Relaxed point defects in PtGe2 (Fm-3m)

Each is one defect in a periodic cell, named by the atoms that it adds and removes. Nearby atoms may have rearranged, and its site needn't be the most stable one. Unless it was free, the lattice is the bulk crystal's, which may come from another functional.

One Pt vacancy (Ge32Pt15), relaxed in r2SCAN:
47
Lattice="-6.0163 6.0163 -6.0163 6.0163 6.0163 -6.0163 6.0163 -6.0163 -6.0163" pbc="T T T"
Ge 4.508 4.508 -13.555
Pt 3.022 3.022 -12.033
Ge 1.412 1.412 -10.621
Ge 4.494 1.508 -10.525
Ge 7.539 1.508 -10.525
Ge 1.508 4.494 -10.525
Ge 4.508 4.508 -10.51
Ge 1.508 7.539 -10.525
Pt 3.022 0 -9.01
Pt 9.01 0 -9.01
Pt 0 3.022 -9.01
Pt 6.016 2.994 -9.039
Pt 2.994 6.016 -9.039
Pt 0 9.01 -9.01
Ge 1.508 -1.508 -7.539
Ge 4.508 -1.522 -7.524
Ge 7.524 -1.522 -7.524
Ge -1.508 1.508 -7.539
Ge 1.508 1.508 -7.539
Ge 4.508 1.522 -7.524
Ge 7.524 1.522 -7.524
Ge -1.522 4.508 -7.524
Ge 1.522 4.508 -7.524
Ge -1.522 7.524 -7.524
Ge 1.522 7.524 -7.524
Ge 4.605 4.605 -7.428
Pt 2.994 -2.994 -6.016
Pt 0 0 -6.016
Pt 6.016 0 -6.016
Pt -2.994 2.994 -6.016
Pt 2.994 2.994 -6.016
Pt 0 6.016 -6.016
Ge 4.605 -4.605 -4.605
Ge -4.605 4.605 -4.605
Ge 4.605 4.605 -4.605
Ge 1.508 -1.508 -4.494
Ge 4.508 -1.522 -4.508
Ge -1.508 1.508 -4.494
Ge 1.508 1.508 -4.494
Ge 4.508 1.522 -4.508
Ge -1.522 4.508 -4.508
Ge 1.522 4.508 -4.508
Pt 3.022 0 -3.022
Pt 0 3.022 -3.022
Ge 1.412 -1.412 -1.412
Ge -1.412 1.412 -1.412
Ge 1.412 1.412 -1.412

One Ge vacancy (Ge31Pt16), relaxed in r2SCAN:
47
Lattice="-6.0163 6.0163 -6.0163 6.0163 6.0163 -6.0163 6.0163 -6.0163 -6.0163" pbc="T T T"
Ge 4.561 4.561 -13.586
Ge 4.521 1.522 -13.546
Ge 1.522 4.521 -13.546
Ge 1.504 1.504 -13.371
Pt 3.071 3.071 -12.095
Pt 6.008 0.034 -11.999
Pt 9.033 2.974 -11.999
Pt 0.034 6.008 -11.999
Pt 2.974 9.033 -11.999
Ge 4.521 -1.513 -10.511
Ge 1.504 -1.338 -10.529
Ge -1.338 1.504 -10.529
Ge 4.346 1.504 -10.529
Ge 7.52 1.504 -10.529
Ge 1.504 4.346 -10.529
Ge -1.513 4.521 -10.511
Ge 4.521 4.521 -10.546
Ge 1.504 7.52 -10.529
Pt 9.033 0.034 -9.058
Pt 6.008 2.974 -9.058
Pt 2.974 6.008 -9.058
Pt 0.034 9.033 -9.058
Pt 3.071 -0.063 -8.962
Pt -0.063 3.071 -8.962
Ge 1.504 1.504 -7.686
Ge 4.463 4.463 -7.569
Ge 4.561 -1.553 -7.471
Ge 1.522 -1.513 -7.511
Ge -1.513 1.522 -7.511
Ge 4.521 1.486 -7.511
Ge 7.52 1.504 -7.52
Ge 1.486 4.521 -7.511
Ge 7.503 4.503 -7.53
Ge -1.553 4.561 -7.471
Ge 1.504 7.52 -7.52
Ge 4.503 7.503 -7.53
Pt 5.954 5.954 -6.079
Pt 0.034 0.034 -6.024
Pt 2.974 2.974 -6.024
Ge 1.504 -1.504 -4.512
Ge -1.504 1.504 -4.512
Ge 1.504 1.504 -4.512
Ge 4.512 1.504 -4.512
Ge 1.504 4.512 -4.512
Ge 4.503 4.503 -4.53
Pt 2.974 0.034 -3
Pt 0.034 2.974 -3
